Relaxed point defects in STe3Cd4 (I-42m)

Each is one defect in a periodic cell, named by the atoms that it adds and removes. Nearby atoms may have rearranged, and its site needn't be the most stable one. Unless it was free, the lattice is the bulk crystal's, which may come from another functional.

Cd in place of one Te atom (Cd25S6Te17, charge +4), relaxed in r2SCAN:
48
Lattice="3.1954 -9.5861 -6.3672 3.1954 9.5861 -6.3672 9.5861 -3.1954 6.3672" pbc="T T T"
S 6.388 -0.019 -12.719
Te 6.458 -3.238 -9.438
Te 9.613 0.014 -9.435
Cd 4.672 -4.639 -7.805
Cd 8.092 -1.712 -7.795
Cd 4.417 1.392 -7.405
Te 6.425 -6.31 -6.334
S 9.59 -3.171 -6.331
S 3.246 -3.102 -6.342
Te 6.465 0.002 -6.259
S 3.195 3.238 -6.307
Te 6.318 6.469 -6.168
Cd 5.143 -8.445 -5.217
Cd 14.282 -1.812 -5.092
Cd 10.931 -1.626 -4.859
Cd 14.536 -4.985 -4.816
Cd 8.159 -4.642 -4.807
Cd 8.129 1.783 -4.784
Cd 4.67 -1.646 -4.742
Cd 4.683 4.602 -4.746
Te 9.698 -6.356 -3.216
Te 6.347 -3.247 -3.169
Te 12.807 -3.168 -3.183
Te 9.567 6.347 -3.201
Te 9.561 0.023 -3.147
Te 3.213 0.109 -3.136
Te 12.786 3.097 -3.12
Te 6.435 3.211 -3.117
Cd 7.647 -7.466 -1.765
Cd 1.685 -1.638 -1.67
Cd 7.817 -1.474 -1.533
Cd 7.852 4.958 -1.461
Cd 11.196 -4.924 -1.364
Cd 11.248 1.419 -1.442
Cd 4.959 1.537 -1.45
Cd 5.167 -4.483 -1.019
Te 9.604 -9.599 -0.177
Te 9.588 -3.12 0.014
S 6.392 0.005 0.004
Te 9.575 3.211 -0.044
S 6.433 -6.333 0.099
Cd 10.98 -7.531 1.136
Cd 7.899 1.468 1.424
Cd 11.282 -1.445 1.536
Cd 7.994 -4.874 1.569
Cd 4.987 -1.398 1.575
Te 9.66 0.133 3.148
Cd 8.252 -1.76 4.501

Cd in place of one Te atom (Cd25S6Te17, charge -2), relaxed in r2SCAN:
48
Lattice="3.1954 -9.5861 -6.3672 3.1954 9.5861 -6.3672 9.5861 -3.1954 6.3672" pbc="T T T"
S 6.391 -0.013 -12.706
Te 9.518 -0.122 -9.476
Te 6.495 -3.095 -9.401
Te 6.314 3.11 -9.448
Cd 4.694 -4.689 -7.947
Cd 8.171 -1.755 -7.291
Cd 4.678 1.793 -7.273
Te 6.358 -6.447 -6.382
Cd 6.425 0.006 -6.37
Te 6.403 6.369 -6.371
Te 12.696 -0.064 -6.334
S 9.765 -3.417 -6.219
Cd 4.609 -1.709 -5.419
Cd 8.111 1.826 -5.398
Cd 4.671 -8.122 -4.781
Cd 8.029 -4.706 -4.828
Cd 14.521 -4.658 -4.746
Cd 11.066 -1.781 -4.708
Cd 4.671 4.746 -4.746
Te 6.282 -3.085 -3.338
Te 3.238 -0.1 -3.275
Te 9.494 0.122 -3.311
Te 6.464 3.122 -3.26
Te 9.575 -6.434 -3.219
Te 12.912 -3.084 -3.033
Cd 7.856 -7.931 -1.561
Cd 4.928 -4.854 -1.628
Cd 11.32 -4.9 -1.603
Cd 7.865 -1.456 -1.63
Cd 4.889 1.474 -1.589
Cd 11.2 1.502 -1.567
Cd 1.521 -1.454 -1.496
Cd 7.904 4.8 -1.548
Cd 11.255 -11.328 -1.442
S 12.594 -6.582 -0.115
S 6.584 -6.189 -0.145
Te 9.633 -3.122 -0.098
S 6.383 -0.011 -0.048
S 12.615 0.217 0.145
Te 9.632 3.223 0.066
Cd 7.876 1.46 1.448
Cd 11.265 -8.006 1.548
Cd 7.99 -4.808 1.481
Cd 11.314 -1.494 1.548
Cd 4.87 -1.439 1.495
Te 9.605 -6.382 3.186
Te 6.385 -3.194 3.165
Te 9.533 -0.048 3.192

Cd in place of one Te atom (Cd25S6Te17, charge +1, atomic moments summing to 0.4 μB), loosely relaxed in r2SCAN:
48
Lattice="3.1954 -9.5861 -6.3672 3.1954 9.5861 -6.3672 9.5861 -3.1954 6.3672" pbc="T T T"
Te 6.437 -3.157 -9.482
Te 6.355 3.058 -9.446
Cd 4.683 -4.705 -7.911
Cd 8.287 -1.752 -7.797
Cd 4.465 1.709 -7.777
Cd 6.285 -0.208 -6.544
Te 6.348 -6.434 -6.386
S 9.662 -3.339 -6.376
Te 12.762 -0.046 -6.386
Cd 4.651 -8.15 -4.87
Cd 8.05 -4.707 -4.915
Cd 14.527 -4.719 -4.864
Cd 4.35 -1.77 -4.851
Cd 11.101 -1.8 -4.922
Cd 4.663 4.743 -4.884
Cd 8.464 2.019 -4.679
Te 6.329 -3.107 -3.341
Te 9.587 -0.062 -3.253
Te 6.351 3.125 -3.269
Te 6.407 -9.608 -3.212
Te 9.53 -6.39 -3.221
Te 12.785 -3.259 -3.182
Te 3.111 0.065 -3.198
Te 9.58 6.353 -3.219
Cd 4.877 -4.848 -1.602
Cd 7.804 -1.473 -1.56
Cd 7.909 4.804 -1.568
Cd 11.28 -11.342 -1.52
Cd 7.888 -7.908 -1.529
Cd 11.253 -4.96 -1.532
Cd 1.446 -1.499 -1.518
Cd 4.891 1.452 -1.498
Cd 11.256 1.498 -1.543
S 6.446 -6.298 -0.107
Te 9.584 -3.153 -0.095
S 12.689 -6.499 -0.035
Te 3.193 -3.185 -0.035
S 6.38 -0.009 -0.025
S 12.704 0.074 0.04
Te 9.593 3.168 0.01
S 12.762 6.365 -0.012
Cd 7.948 -4.847 1.449
Cd 4.919 -1.503 1.478
Cd 11.203 -1.432 1.478
Cd 7.834 1.487 1.485
Cd 11.277 -8.01 1.551
Te 9.583 -6.414 3.141
Te 9.522 0.005 3.186

Cd in place of one Te atom (Cd25S6Te17, charge +3, atomic moments summing to 0.5 μB), relaxed in r2SCAN:
48
Lattice="3.1954 -9.5861 -6.3672 3.1954 9.5861 -6.3672 9.5861 -3.1954 6.3672" pbc="T T T"
Te 6.402 -3.192 -9.518
Te 9.568 0.036 -9.479
Cd 4.674 -4.662 -7.883
Cd 8.088 -1.736 -7.845
Cd 4.414 1.416 -7.443
Te 6.401 -6.326 -6.366
S 9.575 -3.188 -6.357
S 3.245 -3.126 -6.394
Te 6.453 -0.005 -6.293
S 3.169 3.233 -6.312
S 9.653 3.198 -6.277
Te 6.333 6.42 -6.255
Cd 4.901 -8.224 -5.052
Cd 14.526 -4.838 -4.915
Cd 10.957 -1.662 -4.876
Cd 8.137 -4.67 -4.837
Cd 4.66 -1.676 -4.788
Cd 8.106 1.775 -4.785
Cd 4.674 4.634 -4.77
Cd 14.763 -1.28 -4.624
Te 12.86 -3.115 -3.271
Te 9.671 -6.352 -3.204
Te 6.362 -3.238 -3.185
Te 9.549 -0.003 -3.165
Te 3.192 0.059 -3.165
Te 9.552 6.336 -3.237
Te 12.845 3.071 -3.136
Te 6.39 3.196 -3.12
Cd 7.803 -7.669 -1.628
Cd 1.57 -1.534 -1.576
Cd 11.28 -4.866 -1.464
Cd 7.829 -1.486 -1.501
Cd 11.239 1.433 -1.478
Cd 4.921 1.482 -1.462
Cd 7.859 4.932 -1.483
Cd 5.208 -4.551 -1.064
Te 9.587 -9.655 -0.126
Te 9.603 -3.161 0.003
S 6.379 -0.005 0.015
Te 9.565 3.191 -0.034
S 12.761 6.359 -0.031
Cd 11.089 -7.641 1.173
Cd 4.918 -1.422 1.547
Cd 11.26 -1.449 1.546
Cd 7.883 1.467 1.46
Cd 8.008 -4.918 1.572
Te 9.585 0.05 3.186
Cd 8.158 -1.809 4.658

Cd in place of one Te atom (Cd25S6Te17, charge -1, atomic moments summing to 0.5 μB), loosely relaxed in r2SCAN:
48
Lattice="3.1954 -9.5861 -6.3672 3.1954 9.5861 -6.3672 9.5861 -3.1954 6.3672" pbc="T T T"
S 6.377 0.009 -12.678
Te 6.512 -3.091 -9.376
Te 6.276 2.98 -9.293
Cd 4.686 -4.656 -7.895
Cd 8.355 -1.628 -7.548
Cd 4.471 1.461 -7.312
Te 6.344 -6.429 -6.374
Te 6.401 6.361 -6.362
S 9.734 -3.375 -6.306
Cd 6.531 -0.044 -6.309
Te 12.72 -0.031 -6.325
S 3.118 3.331 -6.201
Cd 4.358 -1.399 -5.412
Cd 8.326 1.686 -5.313
Cd 7.974 -4.623 -4.866
Cd 4.639 -8.08 -4.765
Cd 14.552 -4.702 -4.769
Cd 11.068 -1.774 -4.781
Cd 4.722 4.717 -4.705
Te 6.183 -2.98 -3.455
Te 9.534 -6.369 -3.27
Te 6.513 3.036 -3.306
Te 6.431 -9.631 -3.201
Te 3.124 -0.007 -3.189
Te 9.574 0.055 -3.229
Te 12.832 -3.193 -3.109
Cd 4.915 -4.823 -1.686
Cd 7.808 -1.507 -1.654
Cd 11.258 -4.957 -1.563
Cd 4.891 1.496 -1.57
Cd 7.918 4.77 -1.584
Cd 7.903 -7.877 -1.547
Cd 11.291 1.481 -1.522
Cd 11.251 -11.317 -1.445
Cd 1.48 -1.476 -1.444
S 6.57 -6.158 -0.153
Te 9.618 -3.111 -0.097
S 6.401 -0.002 -0.068
S 12.599 -6.559 -0.029
Te 9.655 3.203 0.046
Cd 4.934 -1.487 1.448
Cd 7.86 1.49 1.446
Cd 8.007 -4.81 1.495
Cd 11.315 -8.069 1.641
Cd 11.225 -1.437 1.571
Te 9.628 -6.395 3.191
Te 6.403 -3.2 3.173
Te 9.499 0.02 3.229

One interstitial Cd atom (Cd49S12Te36, charge +2), loosely relaxed in r2SCAN:
97
Lattice="-9.5861 -9.5861 -6.3672 9.5861 -9.5861 -6.3672 6.3908 -6.3908 12.7345" pbc="T T T"
Cd 1.468 -17.658 -11.237
Te -0.006 -15.975 -9.539
Cd -1.728 -17.438 -7.873
Cd -4.651 -14.493 -7.88
Cd 1.666 -14.48 -7.848
Cd 1.833 -20.725 -7.703
Te 6.381 -12.771 -6.451
S -3.198 -15.971 -6.366
S 3.161 -15.988 -6.383
Te -0.016 -12.766 -6.358
Te -6.357 -12.729 -6.417
S 3.152 -9.547 -6.341
Cd -1.716 -14.492 -4.873
Cd 4.534 -14.469 -4.887
Cd -4.642 -11.062 -4.863
Cd 1.674 -11.052 -4.864
Cd 8.083 -10.926 -4.87
Cd -1.704 -8.117 -4.9
Cd 4.646 -8.069 -4.853
Cd 4.682 -20.902 -4.825
Cd 1.681 -17.431 -4.844
Cd 7.994 -14.383 -4.775
Te 3.182 -19.163 -3.196
Te -0.02 -15.963 -3.176
Te 6.315 -15.997 -3.153
Te -3.192 -12.779 -3.19
Te 3.175 -12.743 -3.177
Te 9.614 -12.716 -3.152
Te -6.402 -9.588 -3.214
Te -0.023 -9.567 -3.164
Te 6.347 -9.566 -3.17
Te -3.237 -6.432 -3.222
Te 3.171 -6.364 -3.157
Cd -1.449 -4.931 -1.726
Cd 4.895 -24.037 -1.476
Cd -1.485 -17.679 -1.488
Cd 1.462 -14.255 -1.513
Cd -4.877 -14.233 -1.483
Cd -1.471 -11.326 -1.514
Cd 4.878 -11.276 -1.483
Cd -4.943 -7.869 -1.51
Cd 1.497 -7.893 -1.507
Cd 7.872 -14.257 -1.363
Cd 4.762 -17.821 -1.329
S 0.004 -19.16 -0.006
S 6.399 -19.191 0.032
Te -3.192 -15.958 0.007
Te 9.587 -15.985 0.03
Te 3.184 -15.941 0.017
S 0.003 -12.777 0.002
S 6.36 -12.754 0.012
S 12.785 -12.787 0.024
Te -3.248 -9.623 -0.048
Te 3.181 -9.564 0.032
Te 9.54 -9.577 0.031
S -0.046 -6.347 0.071
Cd 4.887 -20.671 1.526
Cd 1.467 -17.69 1.509
Cd 7.85 -17.684 1.531
Cd -1.475 -14.255 1.501
Cd 4.906 -14.247 1.529
Cd 11.285 -14.243 1.523
Cd 1.489 -11.319 1.501
Cd 7.839 -11.3 1.541
Cd -1.533 -8.086 1.526
Cd 4.934 -7.873 1.503
Cd 1.7 -4.872 1.514
Te 3.191 -19.157 3.178
Te 9.578 -19.196 3.193
Te 0.011 -15.957 3.179
Te 6.382 -15.97 3.192
Te 12.809 -15.964 3.186
Te -3.19 -12.786 3.193
Te 3.193 -12.771 3.196
Te 9.576 -12.775 3.191
Te 0.021 -9.623 3.228
Te 6.386 -9.569 3.204
Te 3.239 -6.406 3.232
Cd 10.876 -17.257 4.706
Cd 4.669 -17.459 4.863
Cd -1.706 -17.411 4.853
Cd 1.721 -14.489 4.868
Cd 8.062 -14.46 4.869
Cd -1.726 -11.096 4.891
Cd 4.669 -11.055 4.869
Cd 11.053 -11.065 4.873
Cd 1.711 -8.097 4.881
S 3.195 -15.976 6.359
S -3.192 -15.948 6.354
Te 0.005 -12.783 6.377
Te 6.374 -12.759 6.377
Te 12.755 -12.769 6.381
S 3.187 -9.574 6.367
Cd 1.71 -11.054 7.845
Cd 8.118 -11.066 7.839
Cd 4.676 -8.089 7.832
Te 6.432 -9.531 9.507

Te in place of one Cd atom (Cd47S12Te37, charge +2), relaxed in r2SCAN:
96
Lattice="-9.5861 -9.5861 -6.3672 9.5861 -9.5861 -6.3672 6.3908 -6.3908 12.7345" pbc="T T T"
Te 1.506 -17.66 -11.242
Te 0.047 -15.879 -9.501
Cd 1.84 -14.383 -7.751
S 3.189 -22.339 -6.391
S -3.175 -15.985 -6.395
Te -0.018 -12.792 -6.35
Te 6.356 -12.823 -6.406
S -3.175 -9.611 -6.375
S 3.19 -9.586 -6.365
Te 0.008 -19.152 -6.321
S 3.201 -15.968 -6.311
Cd -4.657 -11.143 -4.971
Cd 4.653 -20.882 -4.855
Cd -1.738 -14.506 -4.854
Cd 8.023 -11.166 -4.852
Cd 1.724 -11.061 -4.854
Cd -1.67 -8.128 -4.891
Cd 4.66 -8.109 -4.861
Cd 1.71 -17.438 -4.8
Cd 4.688 -14.472 -4.808
Te 3.195 -19.175 -3.164
Te -0.024 -15.956 -3.165
Te 6.408 -15.974 -3.175
Te -3.226 -12.76 -3.182
Te 3.189 -12.768 -3.165
Te 9.593 -12.797 -3.191
Te 0.003 -9.594 -3.181
Te 6.381 -9.599 -3.195
Te -3.156 -6.405 -3.204
Te 3.183 -6.404 -3.187
Te -6.302 -9.536 -3.135
Cd 4.882 -17.647 -1.509
Cd 1.472 -14.25 -1.492
Cd 7.862 -14.259 -1.477
Cd -1.478 -11.297 -1.51
Cd 4.897 -11.297 -1.473
Cd 11.205 -11.318 -1.454
Cd 7.846 -7.96 -1.471
Cd 1.487 -7.885 -1.496
Cd -1.451 -4.917 -1.488
Cd 4.906 -4.946 -1.524
Cd -4.801 -7.74 -1.391
S 6.377 -19.141 -0.004
Te -3.189 -15.958 -0.014
Te 3.178 -15.967 0.012
Te 9.592 -15.969 -0.015
S -0.013 -12.772 -0.004
S 6.377 -12.783 0.014
Te -3.208 -9.603 0.009
Te 3.192 -9.586 0.011
S 0.001 -6.411 0.007
Te 3.174 -3.222 -0.033
Cd 4.836 -20.62 1.384
Cd 1.491 -17.707 1.487
Cd 7.858 -17.639 1.479
Cd -1.477 -14.263 1.482
Cd 4.886 -14.261 1.509
Cd 11.285 -14.24 1.479
Cd 1.477 -11.305 1.485
Cd 7.845 -11.318 1.527
Cd -1.481 -7.876 1.514
Cd 4.921 -7.878 1.485
Cd 1.487 -4.94 1.503
Te 12.749 -15.995 3.133
Te 3.211 -19.204 3.183
Te 9.572 -19.128 3.17
Te -0.014 -15.997 3.175
Te 6.386 -15.96 3.18
Te -3.201 -12.799 3.177
Te 3.167 -12.773 3.208
Te 9.586 -12.783 3.181
Te 0.008 -9.603 3.199
Te 6.39 -9.58 3.185
Te 3.21 -6.398 3.171
Cd 4.704 -17.473 4.836
Cd 1.768 -14.596 4.807
Cd 14.432 -14.509 4.792
Cd -1.811 -11.001 4.804
Cd 11.073 -17.427 4.878
Cd 8.108 -14.496 4.865
Cd 4.693 -11.07 4.864
Cd 11.047 -11.066 4.858
Cd 1.717 -8.082 4.857
Cd 8.101 -8.111 4.873
Cd 4.66 -4.683 4.865
Te 6.392 -12.789 6.35
Te 12.768 -12.815 6.343
S 3.207 -9.57 6.342
Te 0.078 -12.7 6.359
S 9.586 -9.59 6.369
Cd 8.115 -11.094 7.842
Cd 4.697 -8.085 7.834
Cd 1.833 -10.941 7.98
Te 6.365 -9.629 9.499
Cd 7.862 -7.952 11.154
S 6.261 -6.534 12.626

One Cd vacancy (Cd47S12Te36, charge -2), relaxed in r2SCAN:
95
Lattice="-9.5861 -9.5861 -6.3672 9.5861 -9.5861 -6.3672 6.3908 -6.3908 12.7345" pbc="T T T"
S 0.023 -19.148 -12.707
Te 0.194 -16.185 -9.705
Cd 1.852 -20.791 -7.955
Cd -1.614 -17.325 -7.948
Cd 1.61 -14.581 -7.947
Cd -4.671 -14.453 -7.844
Te 0.008 -19.172 -6.412
S -3.178 -15.966 -6.371
S 3.184 -15.992 -6.394
Te -6.387 -12.752 -6.362
Te 0.002 -12.774 -6.386
S -3.225 -9.569 -6.352
S 3.206 -9.577 -6.357
Te 6.39 -12.783 -6.341
Cd 1.715 -17.479 -4.903
Cd -1.716 -14.466 -4.865
Cd 4.661 -14.529 -4.904
Cd 1.713 -11.074 -4.871
Cd 8.166 -11.018 -4.919
Cd -1.75 -8.092 -4.851
Cd 4.724 -8.104 -4.863
Cd 4.717 -20.907 -4.842
Cd -4.786 -10.943 -4.763
Te -6.596 -9.397 -3.347
Te 3.208 -19.168 -3.182
Te 0.011 -15.972 -3.195
Te 6.383 -15.979 -3.176
Te 3.208 -12.789 -3.185
Te -3.212 -12.745 -3.196
Te 9.609 -12.749 -3.17
Te -0.001 -9.583 -3.179
Te 6.438 -9.57 -3.173
Te -3.212 -6.386 -3.158
Te 3.217 -6.387 -3.177
Cd -4.998 -7.981 -1.584
Cd 1.52 -20.663 -1.471
Cd -1.469 -17.682 -1.498
Cd 4.943 -17.726 -1.475
Cd 1.495 -14.268 -1.495
Cd -4.893 -14.247 -1.502
Cd 7.892 -14.244 -1.523
Cd -1.489 -11.305 -1.487
Cd 4.939 -11.279 -1.523
Cd 1.485 -7.861 -1.499
Cd -1.493 -4.911 -1.492
Te 3.232 -22.366 0.013
S 0.014 -19.163 0.008
S 6.412 -19.202 0.019
Te -3.183 -15.968 0.006
Te 3.211 -15.984 0.003
Te 9.579 -15.978 0.001
S -6.374 -12.765 -0.004
S 0.009 -12.787 0.01
S 6.396 -12.778 0.001
Te -3.201 -9.58 -0.006
Te 3.203 -9.584 0.002
S 0.008 -6.387 0.016
Cd 1.49 -17.681 1.543
Cd 7.886 -17.721 1.517
Cd -1.472 -14.264 1.549
Cd 4.912 -14.25 1.513
Cd 11.304 -14.248 1.48
Cd 1.49 -11.294 1.515
Cd 7.905 -11.275 1.471
Cd -1.481 -7.883 1.51
Cd 4.929 -7.86 1.494
Cd 1.49 -4.87 1.501
Cd 5.043 -20.762 1.613
Te 3.239 -19.193 3.171
Te 9.593 -19.188 3.206
Te 0.012 -15.973 3.226
Te 6.392 -15.983 3.19
Te 12.774 -15.962 3.173
Te -3.173 -12.781 3.231
Te 3.179 -12.795 3.204
Te 9.595 -12.768 3.187
Te -0.008 -9.601 3.203
Te 6.399 -9.588 3.185
Te 3.204 -6.386 3.184
Cd 11.072 -17.469 4.866
Cd 4.636 -17.437 4.889
Cd 14.545 -14.569 4.913
Cd 8.112 -14.494 4.864
Cd 4.668 -11.068 4.865
Cd 1.716 -8.108 4.868
Cd 1.609 -14.382 4.993
Cd -1.595 -11.165 4.991
Te 6.391 -12.787 6.37
S 3.212 -9.571 6.368
Te -0.094 -12.874 6.596
Cd 1.68 -11.103 7.806
Cd 8.111 -11.069 7.872
Cd 4.683 -8.097 7.88
Te 6.398 -9.592 9.55
Cd 7.799 -7.821 11.283
